Relaxed structures: Fm-3m TiC(100) on P21/c NdCuS2(110)

7 cells of TiC(100) on 1 of NdCuS2(110), with [013] along [001]; the film is strained by +2.7% and −2.2% in the plane and +0.1% along its normal. The learned potential PET-MAD placed the film on the substrate, for up to three pairs of terminations. DFT then relaxed up to 6 Å on each side of the interface, with the rest of the substrate held and the rest of the film rigid, and the same atoms of each slab alone.

The interface (42 C, 20 Cu, 20 Nd, 40 S and 42 Ti atoms), relaxed in r2SCAN+rVV10:
164
Lattice="6.8261 0 0 -0.8944 9.6349 0 0 0 50.4" pbc="T T F"
S 3.732 1.719 6.97
Nd 3.576 8.6 7.79
S 1.61 6.615 8.178
S 0.257 0.177 8.298
Cu 5.5 1.812 8.317
Nd 3.399 4.298 8.267
Cu 2.142 1.362 8.509
S 5.097 6.43 8.621
Cu 0.975 8.444 9.58
S 5.298 3.245 10.026
S 1.854 2.962 10.131
S 3.059 9.309 10.356
Nd 0.269 5.397 10.463
Cu 4.393 7.395 10.602
Nd -0.073 1.004 11.077
S -0.304 7.911 11.599
S 2.955 5.908 11.91
Nd 3.66 3.179 12.437
Cu 5.084 6.409 12.93
Nd 2.415 8.503 13.029
S 6.361 4.469 13.219
S 1.704 1.251 13.289
S 5.117 0.988 13.525
Cu 1.67 5.412 13.825
Cu 1.013 3.054 14.56
S 4.392 7.477 14.86
S 0.979 7.215 15.095
S 3.149 3.996 15.165
Nd -0.626 9.598 15.356
Cu 4.426 2.057 15.455
Nd 5.828 5.283 15.917
S 6.562 2.556 16.457
S 2.948 0.571 16.717
Nd 2.787 7.479 17.257
Cu 5.084 1.07 17.719
Nd 2.415 3.164 17.818
S 5.466 8.765 18.009
S 0.81 5.547 18.079
S 4.223 5.285 18.314
Cu 1.67 0.073 18.614
Cu 0.118 7.35 19.349
S 4.392 2.139 19.649
S 0.979 1.876 19.885
S 2.254 8.293 19.955
Nd 6.2 4.259 20.145
Cu 3.531 6.353 20.244
Nd 4.934 9.579 20.706
S 5.667 6.853 21.246
S 2.053 4.867 21.506
Nd 2.787 2.14 22.046
Cu 4.189 5.367 22.508
Nd 1.521 7.461 22.607
S 5.466 3.427 22.798
S 0.81 0.209 22.868
S 3.329 9.581 23.103
Cu 0.776 4.369 23.403
Cu 0.118 2.012 24.138
S 3.498 6.435 24.438
S 2.254 2.954 24.744
S 0.084 6.172 24.674
Nd 5.305 8.555 24.935
Cu 3.531 1.014 25.033
Nd 4.901 4.256 25.515
S 5.655 1.512 26.036
S 1.187 9.164 26.192
Nd 1.872 6.461 26.86
Cu 3.263 9.508 27.167
Nd 1.433 2.054 27.362
S 4.597 7.571 27.485
S -0.157 4.454 27.713
S 3.172 4.264 28.133
Cu -0.59 6.456 28.805
S 3.418 1.02 29.082
S -0.08 0.962 29.584
S 1.466 7.084 29.601
Nd 5.136 3.141 29.669
Nd 3.958 8.523 29.953
Cu 2.731 5.294 30.429
Cu 1.854 0.636 30.628
S 5.232 5.965 30.8
C 4.338 2.179 32.443
C 1.545 0.743 32.544
Ti 6.338 1.443 32.54
C 0.264 3.501 32.451
C 3.021 4.869 32.475
C 5.887 6.265 32.457
C 4.639 8.99 32.467
Ti 2.295 2.838 32.602
Ti 1.079 5.568 32.6
C 1.885 7.679 32.598
Ti -0.125 8.351 32.64
Ti 3.541 0.073 32.692
Ti 5.078 4.164 32.667
Ti 3.811 6.953 32.706
C 3.538 0.085 34.715
Ti 1.506 0.771 34.717
C 6.322 1.441 34.664
Ti 4.316 2.128 34.732
C 2.288 2.822 34.667
Ti 0.276 3.501 34.724
C 5.086 4.197 34.696
Ti 3.058 4.871 34.731
C 1.046 5.567 34.674
Ti 5.859 6.25 34.741
C 3.858 6.941 34.722
C -0.173 8.321 34.675
Ti 4.658 9.028 34.745
Ti 1.837 7.634 34.756
C 4.305 2.136 36.849
C 0.274 3.505 36.846
C 3.068 4.881 36.849
C 5.869 6.256 36.848
Ti 3.518 0.069 36.874
C 1.507 0.754 36.854
Ti 6.324 1.445 36.867
Ti 2.291 2.82 36.87
Ti 5.086 4.191 36.877
Ti 1.056 5.568 36.873
Ti 3.857 6.946 36.88
C 1.841 7.638 36.861
Ti -0.171 8.329 36.882
C 4.646 9.012 36.854
C 3.52 0.065 39.028
Ti 1.505 0.755 39.02
C 6.318 1.442 39.028
Ti 4.303 2.131 39.02
C 2.29 2.818 39.028
Ti 0.274 3.508 39.02
C 5.087 4.194 39.028
Ti 3.072 4.884 39.02
C 1.059 5.571 39.028
Ti 5.87 6.261 39.02
C 3.857 6.947 39.028
Ti 1.841 7.637 39.02
C -0.172 8.324 39.028
Ti 4.639 9.013 39.02
Ti 3.518 0.068 41.163
C 1.505 0.753 41.18
Ti 6.316 1.444 41.163
C 4.302 2.129 41.18
Ti 2.288 2.82 41.163
C 0.274 3.506 41.18
Ti 5.085 4.197 41.163
C 3.072 4.882 41.18
Ti 1.057 5.573 41.163
C 5.869 6.258 41.18
Ti 3.855 6.95 41.163
C 1.841 7.635 41.18
Ti -0.174 8.326 41.163
C 4.639 9.011 41.18
Ti 1.504 0.754 43.251
Ti 4.302 2.13 43.251
Ti 0.274 3.507 43.251
Ti 3.071 4.883 43.251
Ti 5.869 6.259 43.251
Ti 1.841 7.636 43.251
Ti 4.638 9.012 43.251
C 3.519 0.066 43.351
C 6.317 1.442 43.351
C 2.288 2.818 43.351
C 5.086 4.195 43.351
C 1.058 5.571 43.351
C 3.855 6.948 43.351
C -0.173 8.324 43.351

The strained slab of Fm-3m TiC(100) alone (42 C and 42 Ti atoms), relaxed in r2SCAN+rVV10:
84
Lattice="6.8261 0 0 -0.8944 9.6349 0 0 0 24" pbc="T T F"
C 1.505 0.767 6.578
C 4.303 2.143 6.578
C 0.274 3.52 6.578
C 3.072 4.896 6.578
C 5.87 6.273 6.578
C 1.841 7.649 6.578
C 4.639 9.025 6.578
Ti 3.519 0.079 6.682
Ti 6.317 1.455 6.682
Ti 2.289 2.832 6.682
Ti 5.086 4.208 6.682
Ti 1.058 5.585 6.682
Ti 3.856 6.961 6.682
Ti -0.173 8.337 6.682
C 3.519 0.079 8.752
Ti 1.505 0.767 8.784
C 6.317 1.455 8.752
Ti 4.303 2.144 8.784
C 2.289 2.832 8.752
Ti 0.275 3.52 8.784
C 5.086 4.208 8.752
Ti 3.072 4.897 8.784
C 1.058 5.585 8.752
Ti 5.87 6.273 8.784
C 3.856 6.961 8.752
Ti 1.841 7.649 8.784
C -0.173 8.337 8.752
Ti 4.639 9.026 8.784
Ti 3.52 0.079 10.928
C 1.505 0.767 10.91
Ti 6.317 1.455 10.928
C 4.303 2.143 10.91
Ti 2.289 2.832 10.928
C 0.275 3.52 10.91
Ti 5.087 4.208 10.928
C 3.072 4.896 10.91
Ti 1.058 5.584 10.928
C 5.87 6.272 10.91
Ti 3.856 6.961 10.928
C 1.842 7.649 10.91
Ti -0.172 8.337 10.928
C 4.639 9.025 10.91
C 3.521 0.078 13.085
Ti 1.505 0.768 13.078
C 6.318 1.454 13.085
Ti 4.303 2.144 13.078
C 2.29 2.831 13.085
Ti 0.274 3.521 13.078
C 5.088 4.207 13.085
Ti 3.072 4.897 13.078
C 1.059 5.583 13.085
Ti 5.87 6.273 13.078
C 3.857 6.96 13.085
Ti 1.841 7.65 13.078
C -0.171 8.336 13.085
Ti 4.639 9.026 13.078
Ti 3.519 0.08 15.22
C 1.505 0.765 15.237
Ti 6.316 1.457 15.22
C 4.303 2.142 15.237
Ti 2.288 2.833 15.22
C 0.274 3.518 15.237
Ti 5.086 4.21 15.22
C 3.072 4.895 15.237
Ti 1.057 5.586 15.22
C 5.87 6.271 15.237
Ti 3.855 6.962 15.22
C 1.841 7.647 15.237
Ti -0.173 8.339 15.22
C 4.639 9.024 15.237
Ti 1.505 0.766 17.308
Ti 4.302 2.143 17.308
Ti 0.274 3.519 17.308
Ti 3.072 4.896 17.308
Ti 5.869 6.272 17.308
Ti 1.841 7.649 17.308
Ti 4.639 9.025 17.308
C 3.519 0.078 17.408
C 6.317 1.455 17.408
C 2.289 2.831 17.408
C 5.086 4.208 17.408
C 1.058 5.584 17.408
C 3.856 6.96 17.408
C -0.173 8.337 17.408
